Relaxed structures: I41md NbP(103) on P21/m ZrSe3(001)

4 cells of NbP(103) on 5 of ZrSe3(001), with [010] along [1-10]; the film is strained by +3.5% and −2.7% in the plane and +0.0% along its normal. The learned potential PET-MAD placed the film on the substrate, for up to three pairs of terminations. DFT then relaxed up to 6 Å on each side of the interface, with the rest of the substrate held and the rest of the film rigid, and the same atoms of each slab alone.

The interface (40 Nb, 40 P, 90 Se and 30 Zr atoms), relaxed in r2SCAN+rVV10:
200
Lattice="3.761 5.4177 0 -11.283 10.8353 0 0 0 51.84" pbc="T T F"
Se 0.933 2.155 6.831
Se -2.819 5.232 6.806
Se 0.942 5.232 6.806
Se -6.589 7.573 6.831
Se -2.828 7.573 6.831
Se 0.933 7.573 6.831
Se -10.341 10.65 6.806
Se -6.58 10.65 6.806
Se -2.819 10.65 6.806
Se -6.589 12.99 6.831
Zr -0.943 0.978 8.451
Zr -4.704 6.396 8.451
Zr -0.943 6.396 8.451
Zr -8.465 11.813 8.451
Zr -4.704 11.813 8.451
Se -0.94 3.69 9.438
Se -8.462 9.107 9.438
Se -4.701 9.107 9.438
Se -0.94 9.107 9.438
Se -8.462 14.525 9.438
Se -6.583 6.395 10.434
Se -2.822 6.395 10.434
Se 0.939 6.395 10.434
Se -10.344 11.813 10.434
Se -6.583 11.813 10.434
Zr -2.821 3.688 11.42
Zr 0.94 3.688 11.42
Zr -6.582 9.106 11.42
Zr -2.821 9.106 11.42
Zr -6.582 14.524 11.42
Se -0.94 2.49 13.024
Se -4.701 7.907 13.024
Se -0.94 7.907 13.024
Se -8.462 13.325 13.024
Se -4.701 13.325 13.024
Se -4.701 4.844 13.082
Se -0.94 4.844 13.082
Se 2.821 4.844 13.082
Se -8.462 10.261 13.082
Se -4.701 10.261 13.082
Se -2.821 3.41 16.318
Se 0.94 3.41 16.318
Se -6.582 6.474 16.261
Se -2.821 6.474 16.261
Se 0.94 6.474 16.261
Se -6.582 8.828 16.318
Se -2.821 8.828 16.318
Se -10.343 11.892 16.261
Se -6.582 11.892 16.261
Se -6.582 14.245 16.318
Zr -0.94 2.211 17.923
Zr -4.701 7.629 17.923
Zr -0.94 7.629 17.923
Zr -8.462 13.047 17.923
Zr -4.701 13.047 17.923
Se -4.701 4.924 18.895
Se -0.94 4.924 18.895
Se 2.821 4.924 18.895
Se -8.462 10.342 18.895
Se -4.701 10.342 18.895
Se 0.94 2.209 19.911
Se -6.582 7.627 19.911
Se -2.821 7.627 19.911
Se 0.94 7.627 19.911
Se -6.582 13.045 19.911
Zr -2.821 4.922 20.884
Zr 0.94 4.922 20.884
Zr -10.343 10.34 20.884
Zr -6.582 10.34 20.884
Zr -2.821 10.34 20.884
Se -0.94 3.724 22.488
Se -4.701 6.078 22.546
Se -0.94 6.078 22.546
Se 2.821 6.078 22.546
Se -8.462 9.141 22.488
Se -4.701 9.141 22.488
Se -0.94 9.141 22.488
Se -8.462 11.495 22.546
Se -4.701 11.495 22.546
Se -8.462 14.559 22.488
Se 0.94 2.29 25.725
Se -6.582 7.708 25.725
Se -2.821 7.708 25.725
Se 0.94 7.708 25.725
Se -6.582 13.125 25.725
Se -2.821 4.644 25.782
Se 0.94 4.644 25.782
Se -10.343 10.062 25.782
Se -6.582 10.062 25.782
Se -2.821 10.062 25.782
Zr -0.94 3.445 27.387
Zr -8.462 8.863 27.387
Zr -4.701 8.863 27.387
Zr -0.94 8.863 27.387
Zr -8.462 14.281 27.387
Se -4.697 6.145 28.378
Se -0.963 6.15 28.389
Se 2.814 6.169 28.35
Se -8.468 11.564 28.388
Se -4.704 11.581 28.417
Se -6.559 8.872 29.35
Se -2.813 3.435 29.363
Se 0.928 3.433 29.355
Se -2.834 8.855 29.373
Se -6.587 14.289 29.363
Zr 0.955 6.138 30.334
Zr -2.83 6.078 30.394
Zr -10.378 11.598 30.368
Zr -6.608 11.629 30.398
Zr -2.782 11.552 30.375
Se 2.842 4.875 31.839
Se -0.979 7.601 31.789
Se -8.477 10.184 31.78
Se -4.641 7.374 31.874
Se -4.536 13.005 31.932
Se -1.082 1.999 32.038
Se -4.761 4.85 31.954
Se -0.777 4.759 31.981
Se -8.543 12.845 31.958
Se -4.932 10.305 32.111
P -0.65 7.329 34.151
P -8.156 10.069 34.218
P -2.567 4.601 34.386
P -6.314 12.767 34.402
Nb -1.939 2.297 34.744
Nb -0.144 4.98 34.747
Nb -5.701 10.434 34.723
P 0.257 1.126 34.783
P 2.077 3.856 34.761
P -5.456 6.553 34.786
Nb -7.659 7.73 34.759
P -3.519 9.212 34.761
Nb -2.987 6.853 35.335
Nb -1.099 9.604 35.315
Nb -8.608 12.325 35.31
Nb -6.744 15.006 35.342
P 1.082 6.232 36.612
P -6.421 8.94 36.625
P -4.533 11.644 36.647
P -0.779 3.514 36.657
P -3.593 5.312 37.24
P -1.704 8.025 37.224
Nb -3.915 9.299 37.241
P -9.218 10.744 37.229
P -7.347 13.448 37.243
Nb -0.161 1.175 37.252
Nb 1.717 3.889 37.252
Nb -5.805 6.596 37.264
Nb -1.091 5.672 37.848
Nb -2.975 2.958 37.858
Nb -8.606 8.383 37.851
Nb -6.729 11.091 37.856
P 1.12 2.323 39.143
P 2.999 5.032 39.143
P -4.52 7.743 39.143
P -2.643 10.447 39.145
P -1.709 4.106 39.745
Nb -3.921 5.404 39.75
P 0.172 6.815 39.745
Nb -2.04 8.113 39.75
P -7.35 9.524 39.745
Nb -9.562 10.822 39.75
P -5.47 12.233 39.745
Nb -7.682 13.53 39.75
Nb -1.084 1.766 40.37
Nb 0.797 4.475 40.37
Nb -6.725 7.184 40.37
Nb -4.845 9.892 40.37
P -2.668 6.554 41.64
P -0.788 9.263 41.64
P -8.31 11.972 41.64
P -6.429 14.681 41.64
P 0.203 2.904 42.215
P 2.083 5.613 42.215
P -5.439 8.322 42.215
P -3.558 11.031 42.215
Nb -2.042 4.204 42.283
Nb -0.162 6.913 42.283
Nb -7.684 9.621 42.283
Nb -5.803 12.33 42.283
Nb -4.814 5.989 42.959
Nb -2.934 8.697 42.959
Nb -10.456 11.406 42.959
Nb -8.575 14.115 42.959
P -2.604 2.601 44.247
P -0.723 5.309 44.247
P -8.245 8.018 44.247
P -6.365 10.727 44.247
Nb -0.176 2.986 44.583
Nb 1.704 5.695 44.583
Nb -5.818 8.404 44.583
Nb -3.937 11.113 44.583
Nb -3.056 4.876 44.959
Nb -1.176 7.584 44.959
Nb -8.698 10.293 44.959
Nb -6.817 13.002 44.959
P -3.695 7.295 45.058
P -1.814 10.004 45.058
P -9.336 12.713 45.058
P -7.456 15.422 45.058

The strained slab of I41md NbP(103) alone (40 Nb and 40 P atoms), relaxed in r2SCAN+rVV10:
80
Lattice="3.761 5.4177 0 -11.283 10.8353 0 0 0 24" pbc="T T F"
P -2.538 4.644 6.549
P -0.658 7.353 6.549
P -8.18 10.062 6.548
P -6.299 12.77 6.549
P 0.173 1.157 7.086
P 2.054 3.866 7.086
P -5.468 6.575 7.086
P -3.588 9.284 7.086
Nb -2.06 2.361 7.264
Nb -0.18 5.07 7.264
Nb -7.702 7.779 7.264
Nb -5.821 10.488 7.264
Nb -2.98 6.897 7.667
Nb -1.1 9.605 7.667
Nb -8.621 12.314 7.667
Nb -6.741 15.023 7.667
P -0.774 3.51 9.085
P 1.107 6.219 9.085
P -6.415 8.928 9.085
P -4.535 11.637 9.085
Nb -0.144 1.167 9.614
Nb 1.737 3.876 9.614
P -3.581 5.326 9.58
Nb -5.785 6.585 9.614
P -1.701 8.034 9.58
Nb -3.905 9.293 9.614
P -9.223 10.743 9.58
P -7.342 13.452 9.58
Nb -2.97 2.972 10.235
Nb -1.09 5.681 10.235
Nb -8.612 8.39 10.235
Nb -6.731 11.098 10.235
P 1.127 2.322 11.513
P 3.007 5.031 11.513
P -4.515 7.74 11.513
P -2.634 10.449 11.513
P -1.704 4.109 12.117
Nb -3.916 5.407 12.122
P 0.177 6.818 12.117
Nb -2.035 8.116 12.122
P -7.345 9.527 12.117
Nb -9.557 10.825 12.122
P -5.465 12.236 12.117
Nb -7.677 13.534 12.122
Nb -1.079 1.769 12.743
Nb 0.801 4.478 12.743
Nb -6.721 7.187 12.743
Nb -4.84 9.896 12.743
P -2.663 6.557 14.013
P -0.783 9.266 14.013
P -8.305 11.975 14.013
P -6.424 14.684 14.013
P 0.208 2.907 14.587
P 2.088 5.616 14.587
P -5.434 8.325 14.587
P -3.553 11.034 14.587
Nb -2.037 4.207 14.656
Nb -0.157 6.916 14.656
Nb -7.679 9.625 14.656
Nb -5.799 12.334 14.656
Nb -4.809 5.992 15.332
Nb -2.929 8.7 15.332
Nb -10.451 11.409 15.332
Nb -8.571 14.118 15.332
P -2.599 2.604 16.62
P -0.718 5.313 16.62
P -8.24 8.022 16.62
P -6.36 10.73 16.62
Nb -0.171 2.989 16.956
Nb 1.709 5.698 16.956
Nb -5.813 8.407 16.956
Nb -3.932 11.116 16.956
Nb -3.051 4.879 17.332
Nb -1.171 7.588 17.332
Nb -8.693 10.296 17.332
Nb -6.812 13.005 17.332
P -3.69 7.299 17.43
P -1.809 10.007 17.43
P -9.331 12.716 17.43
P -7.451 15.425 17.43
